Relaxed surfaces of SbLaSe (P4/nmm)

Miller indices refer to the conventional cell with roughly a = 4.3 Å, c = 9.1 Å. A slab's termination, or an adsorbate's site, needn't be the most stable one. Unless it was free, the lattice is the bulk crystal's, which may come from another functional.

A (001) slab (4 La, 4 Sb and 4 Se atoms), relaxed in r2SCAN+rVV10:
12
Lattice="4.2508 0 0 0 4.2508 0 0 0 31.7529" pbc="T T F"
Se 3.188 3.188 7.757
La 1.063 1.063 8.532
Sb 3.188 1.063 11.25
Sb 1.063 3.188 11.25
La 3.188 3.188 14
Se 1.063 1.063 14.679
Se 3.188 3.188 17.074
La 1.063 1.063 17.753
Sb 3.188 1.063 20.503
Sb 1.063 3.188 20.503
La 3.188 3.188 23.221
Se 1.063 1.063 23.996

A (001) slab with Sb2 beyond the crystal's formula (2 La, 4 Sb and 2 Se atoms), relaxed in r2SCAN+rVV10:
8
Lattice="4.2508 0 0 0 4.2508 0 0 0 24.8939" pbc="T T F"
Sb 3.188 1.063 7.712
Sb 1.063 3.188 7.712
La 3.188 3.188 10.579
Se 1.063 1.063 11.249
Se 3.188 3.188 13.644
La 1.063 1.063 14.315
Sb 3.188 1.063 17.182
Sb 1.063 3.188 17.182

A (001) slab with La2Se2 beyond the crystal's formula (4 La, 2 Sb and 4 Se atoms), relaxed in r2SCAN+rVV10:
10
Lattice="4.2508 0 0 0 4.2508 0 0 0 28.644" pbc="T T F"
Se 1.063 1.063 7.883
La 3.188 3.188 8.102
Se 3.188 3.188 10.946
La 1.063 1.063 11.782
Sb 3.188 1.063 14.322
Sb 1.063 3.188 14.322
La 3.188 3.188 16.862
Se 1.063 1.063 17.698
La 1.063 1.063 20.542
Se 3.188 3.188 20.761
